Relaxed point defects in In2TeSe (R3m)

Each is one defect in a periodic cell, named by the atoms that it adds and removes. Nearby atoms may have rearranged, and its site needn't be the most stable one. Unless it was free, the lattice is the bulk crystal's, which may come from another functional.

One Se vacancy (In32Se15Te16), relaxed in r2SCAN:
63
Lattice="8.3956 -4.8472 -8.9043 0 9.6944 -8.9043 0 0 26.7128" pbc="T T T"
Se 6.362 1.297 -10.038
Se 4.304 4.861 -10.038
In 6.314 -1.175 -8.918
In 4.213 2.432 -8.906
In 2.139 6.056 -8.918
In 6.297 -1.205 -6.121
In 4.184 2.416 -6.115
In 2.105 6.055 -6.121
Te 6.296 1.216 -4.677
Te 4.202 4.845 -4.677
Se 2.111 -1.219 -1.195
Se 0 2.438 -1.195
Se 4.196 2.422 -1.171
Se 6.338 -1.311 -1.133
Se 2.033 6.144 -1.133
In 6.566 -3.791 0.021
In 4.221 -0.033 -0.013
In 6.297 3.636 -0.004
In 2.081 3.672 -0.013
In 0 7.581 0.021
In 0 0 2.764
In 4.204 -0.004 2.783
In 2.099 3.643 2.783
In 6.305 3.64 2.793
In 6.372 -3.679 2.854
In 0 7.358 2.854
Te 2.094 -1.209 4.218
Te 6.301 -1.214 4.227
Te 0 2.418 4.218
Te 4.197 2.423 4.221
Te 2.099 6.063 4.227
Se 6.285 -3.629 7.726
Se 6.285 3.628 7.709
Se 0 7.258 7.726
Se 4.091 0.014 7.771
Se 2.058 3.536 7.771
In 4.183 -2.415 8.902
In 1.83 1.057 8.926
In 6.256 1.209 8.891
In 0 4.83 8.902
In 4.175 4.814 8.891
In 4.212 -2.432 11.693
In 6.29 1.208 11.687
In 4.191 4.844 11.687
In 0 4.863 11.693
In 2.023 1.168 11.759
Te 4.194 -0.003 13.131
Te 2.095 3.633 13.131
Te 6.302 3.638 13.122
Te 6.3 -3.637 13.151
Te 0 7.275 13.151
Te 0 0 13.346
Se 4.2 -2.425 16.637
Se 2.11 1.218 16.63
Se 0 4.85 16.637
In 2.099 -1.212 17.805
In 0 2.423 17.805
In 2.091 -1.207 20.601
In 0 2.414 20.601
Te 4.199 -2.424 22.029
Te 0 4.848 22.029
Te 2.095 1.21 22.055
In 0 0 26.682
